Relaxed structures: Fm-3m NbN(100) on Pm-3n V3Si(100)

9 cells of NbN(100) on 4 of V3Si(100), with [01-1] along [010]; the film is strained by +0.0% and +0.0% in the plane and +0.3% along its normal. The learned potential PET-MAD placed the film on the substrate, for up to three pairs of terminations. DFT then relaxed up to 6 Å on each side of the interface, with the rest of the substrate held and the rest of the film rigid, and the same atoms of each slab alone.

The interface (54 N, 54 Nb, 20 Si and 60 V atoms), relaxed in r2SCAN+rVV10:
188
Lattice="9.3469 0 0 0 9.3469 0 0 0 38.4" pbc="T T F"
Si 2.333 2.335 7.587
Si 7.007 2.335 7.587
V 1.043 4.669 7.605
V 3.626 4.669 7.607
V 5.717 4.669 7.605
V 8.299 4.669 7.607
Si 2.333 7.008 7.587
Si 7.007 7.008 7.587
V 1.043 9.342 7.605
V 3.626 9.343 7.607
V 5.717 9.342 7.605
V 8.299 9.343 7.607
V 4.672 2.336 8.568
V 9.345 2.336 8.568
V 4.672 7.01 8.568
V 9.345 7.01 8.568
V 2.332 1.154 9.856
V 7.006 1.154 9.856
V 2.335 3.516 9.853
V 7.008 3.516 9.853
Si 4.671 4.672 9.885
Si 9.345 4.672 9.885
V 2.332 5.828 9.856
V 7.006 5.828 9.856
V 2.335 8.189 9.853
V 7.008 8.189 9.853
Si 4.671 9.345 9.885
Si 9.345 9.345 9.885
V 0.001 2.336 10.98
V 4.674 2.336 10.98
V 0.001 7.009 10.98
V 4.674 7.009 10.98
V 1.168 0 12.159
V 3.505 0 12.159
V 5.842 0 12.159
V 8.179 0 12.159
Si 2.337 2.337 12.159
Si 7.01 2.337 12.159
V 1.168 4.673 12.159
V 3.505 4.673 12.159
V 5.842 4.673 12.159
V 8.179 4.673 12.159
Si 2.337 7.01 12.159
Si 7.01 7.01 12.159
V 4.681 2.371 13.364
V 9.34 2.371 13.363
V 4.679 6.975 13.366
V 9.34 6.975 13.364
Si 0.011 0.002 14.401
Si 4.662 0.002 14.405
V 2.337 1.194 14.469
V 7.011 1.217 14.492
V 2.337 3.527 14.533
V 7.011 3.494 14.509
Si 4.657 4.672 14.55
V 2.338 5.815 14.521
V 7.011 5.848 14.512
V 7.009 8.128 14.494
V 2.337 8.163 14.464
Si 0.019 4.671 14.552
V 4.702 2.364 15.707
V 9.318 2.364 15.706
V 4.703 6.982 15.701
V 9.319 6.982 15.695
V 1.165 0 16.642
V 3.505 9.345 16.648
V 5.853 9.345 16.629
V 8.168 9.344 16.622
Si 2.337 2.272 16.788
Si 2.337 7.067 16.753
Si 7.012 2.466 16.854
Si 7.011 6.882 16.854
V 1.222 4.674 16.957
V 3.465 4.67 16.96
V 5.734 4.672 17.671
V 8.296 4.674 17.667
V 4.88 1.799 17.981
V 9.14 1.79 17.984
V 4.875 7.545 17.975
V 9.151 7.546 17.967
N 2.342 4.664 18.833
Nb 7.017 9.344 19.286
Nb 7.012 3.003 19.588
Nb 7.004 6.348 19.61
N 5.527 4.677 19.723
N 8.515 4.679 19.674
Nb 0.953 6.079 19.748
Nb 3.743 6.081 19.744
N 2.339 7.689 19.714
N 5.404 1.537 19.838
N 8.628 1.523 19.842
Nb 0.955 3.248 19.762
Nb 3.752 3.263 19.761
N 5.395 7.817 19.835
N 8.649 7.818 19.81
Nb 0.969 9.345 19.845
N 2.356 1.645 19.86
Nb 3.745 9.336 19.854
N 6.978 9.309 21.737
N 7.038 3.084 21.847
N 0.703 3.137 21.924
N 3.997 3.135 21.931
Nb 2.349 4.687 21.85
Nb 8.49 4.69 21.866
N 3.932 6.216 21.901
N 0.751 6.268 21.913
N 7.022 6.315 21.868
Nb 2.391 7.832 21.894
Nb 8.537 7.896 21.947
N 0.811 0.047 21.998
N 3.91 0.09 22.006
Nb 5.555 1.516 22.013
Nb 8.512 1.493 22.025
Nb 5.561 4.691 21.989
Nb 5.41 7.811 22.027
Nb 2.345 1.694 22.053
Nb 7.155 0.072 24.035
N 2.408 4.84 24.027
Nb 3.719 3.112 24.144
Nb 6.993 3.291 24.122
N 8.728 4.592 24.055
N 5.267 4.698 24.138
Nb 3.924 6.448 24.134
N 8.473 7.665 24.103
N 2.206 7.846 24.092
N 2.343 1.354 24.191
N 5.449 1.585 24.173
N 8.604 1.769 24.164
Nb 1.009 3.13 24.158
Nb 7.051 6.037 24.154
Nb 0.771 6.221 24.178
N 5.693 7.783 24.17
Nb 3.943 9.153 24.171
Nb 0.576 9.324 24.178
N 0.789 0.032 26.297
N 3.905 0.032 26.297
N 7.02 0.032 26.297
Nb 2.347 1.59 26.297
Nb 5.463 1.59 26.297
Nb 8.578 1.59 26.297
N 0.789 3.148 26.297
N 3.905 3.148 26.297
N 7.02 3.148 26.297
Nb 2.347 4.706 26.297
Nb 5.463 4.706 26.297
Nb 8.578 4.706 26.297
N 0.789 6.263 26.297
N 3.905 6.263 26.297
N 7.02 6.263 26.297
Nb 2.347 7.821 26.297
Nb 5.463 7.821 26.297
Nb 8.578 7.821 26.297
N 2.348 1.592 28.461
N 5.464 1.592 28.461
N 8.579 1.592 28.461
N 2.348 4.707 28.461
N 5.464 4.707 28.461
N 8.579 4.707 28.461
N 2.348 7.823 28.461
N 5.464 7.823 28.461
N 8.579 7.823 28.461
Nb 0.79 0.033 28.649
Nb 3.905 0.033 28.649
Nb 7.021 0.033 28.649
Nb 0.79 3.149 28.649
Nb 3.905 3.149 28.649
Nb 7.021 3.149 28.649
Nb 0.79 6.265 28.649
Nb 3.905 6.265 28.649
Nb 7.021 6.265 28.649
Nb 2.353 1.591 30.571
Nb 5.468 1.591 30.571
Nb 8.584 1.591 30.571
Nb 2.353 4.706 30.571
Nb 5.468 4.706 30.571
Nb 8.584 4.706 30.571
Nb 2.353 7.822 30.571
Nb 5.468 7.822 30.571
Nb 8.584 7.822 30.571
N 0.797 0.034 30.846
N 3.913 0.034 30.846
N 7.028 0.034 30.846
N 0.797 3.15 30.846
N 3.913 3.15 30.846
N 7.028 3.15 30.846
N 0.797 6.265 30.846
N 3.913 6.265 30.846
N 7.028 6.265 30.846

The strained slab of Fm-3m NbN(100) alone (54 N and 54 Nb atoms), relaxed in r2SCAN+rVV10:
108
Lattice="9.3469 0 0 0 9.3469 0 0 0 25.6" pbc="T T F"
N 2.023 1.872 7.062
N 5.135 1.87 7.058
N 8.251 1.871 7.062
N 2.02 4.986 7.056
N 5.136 4.986 7.053
N 8.25 4.987 7.058
N 2.02 8.101 7.063
N 5.135 8.099 7.057
N 8.253 8.102 7.064
Nb 0.457 0.328 7.407
Nb 3.571 0.312 7.405
Nb 6.687 0.319 7.406
Nb 0.456 3.44 7.405
Nb 3.572 3.441 7.402
Nb 6.683 3.43 7.402
Nb 0.454 6.547 7.404
Nb 3.574 6.547 7.404
Nb 6.686 6.552 7.403
Nb 5.21 4.904 9.348
Nb 2.094 1.784 9.351
Nb 5.214 1.796 9.351
Nb 8.333 1.789 9.354
Nb 2.101 4.906 9.351
Nb 8.33 4.912 9.351
Nb 2.096 8.028 9.355
Nb 5.217 8.024 9.352
Nb 8.328 8.018 9.351
N 0.541 0.224 9.536
N 3.664 0.229 9.533
N 6.779 0.23 9.532
N 0.546 3.345 9.531
N 3.656 3.34 9.53
N 6.781 3.346 9.529
N 0.549 6.46 9.533
N 3.662 6.463 9.53
N 6.773 6.457 9.531
N 2.032 1.855 11.598
N 5.149 1.857 11.598
N 8.266 1.858 11.598
N 2.036 4.974 11.596
N 5.148 4.97 11.595
N 8.263 4.971 11.598
N 2.033 8.087 11.6
N 5.149 8.089 11.596
N 8.263 8.086 11.599
Nb 0.458 0.316 11.84
Nb 3.571 0.317 11.837
Nb 6.691 0.318 11.837
Nb 0.463 3.436 11.837
Nb 3.574 3.43 11.838
Nb 6.686 3.432 11.837
Nb 0.453 6.545 11.837
Nb 6.688 6.546 11.838
Nb 3.579 6.55 11.837
N 0.765 0.007 13.898
N 3.881 0.007 13.898
N 6.997 0.007 13.898
Nb 2.323 1.565 13.898
Nb 5.439 1.565 13.898
Nb 8.555 1.565 13.898
N 0.765 3.123 13.898
N 3.881 3.123 13.898
N 6.997 3.123 13.898
Nb 2.323 4.681 13.898
Nb 5.439 4.681 13.898
Nb 8.555 4.681 13.898
N 0.765 6.238 13.898
N 3.881 6.238 13.898
N 6.997 6.238 13.898
Nb 2.323 7.796 13.898
Nb 5.439 7.796 13.898
Nb 8.555 7.796 13.898
N 2.324 1.567 16.062
N 5.44 1.567 16.062
N 8.556 1.567 16.062
N 2.324 4.682 16.062
N 5.44 4.682 16.062
N 8.556 4.682 16.062
N 2.324 7.798 16.062
N 5.44 7.798 16.062
N 8.556 7.798 16.062
Nb 0.766 0.008 16.249
Nb 3.882 0.008 16.249
Nb 6.997 0.008 16.249
Nb 0.766 3.124 16.249
Nb 3.882 3.124 16.249
Nb 6.997 3.124 16.249
Nb 0.766 6.239 16.249
Nb 3.882 6.239 16.249
Nb 6.997 6.239 16.249
Nb 2.329 1.565 18.172
Nb 5.445 1.565 18.172
Nb 8.56 1.565 18.172
Nb 2.329 4.681 18.172
Nb 5.445 4.681 18.172
Nb 8.56 4.681 18.172
Nb 2.329 7.796 18.172
Nb 5.445 7.796 18.172
Nb 8.56 7.796 18.172
N 0.773 0.009 18.447
N 3.889 0.009 18.447
N 7.005 0.009 18.447
N 0.773 3.124 18.447
N 3.889 3.124 18.447
N 7.005 3.124 18.447
N 0.773 6.24 18.447
N 3.889 6.24 18.447
N 7.005 6.24 18.447

The interface (54 N, 54 Nb, 20 Si and 60 V atoms), relaxed in r2SCAN+rVV10:
188
Lattice="9.3469 0 0 0 9.3469 0 0 0 38.4" pbc="T T F"
V 4.671 2.335 7.352
V 9.344 2.335 7.352
V 4.671 7.009 7.352
V 9.344 7.009 7.352
Si -0.001 0.001 8.443
Si 4.673 0.001 8.443
Si -0.001 4.674 8.443
Si 4.673 4.674 8.443
V 2.336 1.22 8.495
V 7.01 1.22 8.495
V 2.337 3.453 8.484
V 7.01 3.453 8.484
V 2.336 5.893 8.495
V 7.01 5.893 8.495
V 2.337 8.127 8.484
V 7.01 8.127 8.484
V 0.002 2.338 9.489
V 4.675 2.338 9.489
V 0.002 7.012 9.489
V 4.675 7.012 9.489
V 1.18 0.002 10.761
V 3.498 0.002 10.761
V 5.853 0.002 10.761
V 8.171 0.002 10.761
Si 2.338 2.34 10.79
Si 7.011 2.34 10.79
V 1.18 4.676 10.761
V 3.498 4.676 10.761
V 5.853 4.676 10.761
V 8.171 4.676 10.761
Si 2.338 7.013 10.79
Si 7.011 7.013 10.79
V 0.002 2.337 11.927
V 4.676 2.337 11.927
V 0.002 7.01 11.927
V 4.676 7.01 11.927
Si 4.676 0.019 13.041
Si 4.675 4.655 13.039
Si 0.002 0.015 13.102
V 2.317 1.176 13.108
V 7.035 1.177 13.107
V 2.317 3.499 13.109
V 7.033 3.498 13.109
Si 0.002 4.661 13.104
V 2.316 5.808 13.069
V 7.035 5.807 13.07
V 2.314 8.217 13.065
V 7.037 8.215 13.065
V 4.676 7.009 14.213
V 4.677 2.339 14.27
V 0.001 7.014 14.282
V 0.002 2.34 14.363
V 3.473 0.027 15.313
V 5.88 0.026 15.313
V 3.47 4.65 15.31
V 5.879 4.65 15.31
Si 2.292 7.011 15.332
Si 7.058 7.011 15.331
V 1.144 0.013 15.464
V 8.21 0.012 15.466
Si 7.037 2.339 15.544
V 1.144 4.671 15.469
V 8.21 4.67 15.469
Si 2.313 2.339 15.551
V 4.673 7.01 16.462
V 4.676 2.346 16.685
V 0 7.012 16.751
V -0.001 2.334 16.971
Si 4.678 0.002 17.38
Si 4.676 4.687 17.373
V 2.51 5.929 17.639
V 6.842 5.927 17.64
V 2.512 8.121 17.604
V 6.837 8.113 17.609
Si 0.007 0.002 17.712
Si 9.344 4.671 17.718
V 2.497 1.089 17.92
V 6.862 1.085 17.913
V 2.497 3.584 17.933
V 6.852 3.583 17.925
N 2.993 6.961 19.412
N 6.327 6.998 19.429
Nb 4.711 2.302 19.51
Nb 4.673 5.523 19.835
Nb 4.637 8.508 19.832
N 3.099 3.813 19.906
Nb 7.908 8.562 19.946
N 3.088 0.835 19.952
N 6.251 0.817 19.974
Nb 1.405 2.323 20.033
Nb 7.906 2.317 20.006
N 6.242 3.813 19.951
Nb 1.426 5.386 19.986
Nb 7.893 5.413 19.985
Nb 1.46 8.567 19.95
N 9.342 6.994 20.218
N 9.339 0.767 20.358
N 9.321 3.855 20.355
Nb 3.167 6.983 21.811
Nb 6.192 6.999 21.833
N 4.628 2.333 21.915
Nb 3.106 3.881 22.069
N 4.693 5.403 22.098
N 1.644 8.488 22.144
N 7.678 8.549 22.142
N 4.693 8.562 22.102
Nb 3.165 0.76 22.161
Nb 6.193 0.856 22.236
N 1.568 2.259 22.249
Nb 6.219 3.786 22.169
N 7.739 5.429 22.18
N 1.62 5.528 22.168
N 7.854 2.313 22.261
Nb 0.022 0.589 22.41
Nb 0.14 3.916 22.408
Nb 9.305 7.024 22.375
N 3.084 6.895 24.14
Nb 4.876 2.304 24.205
N 6.136 7.053 24.158
N 3.324 3.826 24.295
N 6.276 4.037 24.349
N 6.242 0.55 24.388
N 3.179 0.932 24.369
Nb 7.579 2.291 24.44
Nb 1.598 2.517 24.428
Nb 1.636 5.248 24.373
Nb 7.788 5.659 24.39
Nb 7.845 8.379 24.38
Nb 1.768 8.586 24.376
N 0.021 0.799 24.509
N 9.182 3.881 24.496
Nb 4.666 5.518 24.458
N 0.24 6.964 24.506
Nb 4.534 8.498 24.455
Nb 0.059 0.776 26.553
Nb 3.175 0.776 26.553
Nb 6.29 0.776 26.553
N 1.617 2.334 26.553
N 4.733 2.334 26.553
N 7.848 2.334 26.553
Nb 0.059 3.892 26.553
Nb 3.175 3.892 26.553
Nb 6.29 3.892 26.553
N 1.617 5.449 26.553
N 4.733 5.449 26.553
N 7.848 5.449 26.553
Nb 0.059 7.007 26.553
Nb 3.175 7.007 26.553
Nb 6.29 7.007 26.553
N 1.617 8.565 26.553
N 4.733 8.565 26.553
N 7.848 8.565 26.553
N 0.06 0.778 28.718
N 3.176 0.778 28.718
N 6.292 0.778 28.718
N 0.06 3.893 28.718
N 3.176 3.893 28.718
N 6.292 3.893 28.718
N 0.06 7.009 28.718
N 3.176 7.009 28.718
N 6.292 7.009 28.718
Nb 1.618 2.335 28.905
Nb 4.733 2.335 28.905
Nb 7.849 2.335 28.905
Nb 1.618 5.45 28.905
Nb 4.733 5.45 28.905
Nb 7.849 5.45 28.905
Nb 1.618 8.566 28.905
Nb 4.733 8.566 28.905
Nb 7.849 8.566 28.905
Nb 0.065 0.776 30.828
Nb 3.181 0.776 30.828
Nb 6.296 0.776 30.828
Nb 0.065 3.892 30.828
Nb 3.181 3.892 30.828
Nb 6.296 3.892 30.828
Nb 0.065 7.008 30.828
Nb 3.181 7.008 30.828
Nb 6.296 7.008 30.828
N 1.625 2.335 31.103
N 4.741 2.335 31.103
N 7.856 2.335 31.103
N 1.625 5.451 31.103
N 4.741 5.451 31.103
N 7.856 5.451 31.103
N 1.625 8.567 31.103
N 4.741 8.567 31.103
N 7.856 8.567 31.103
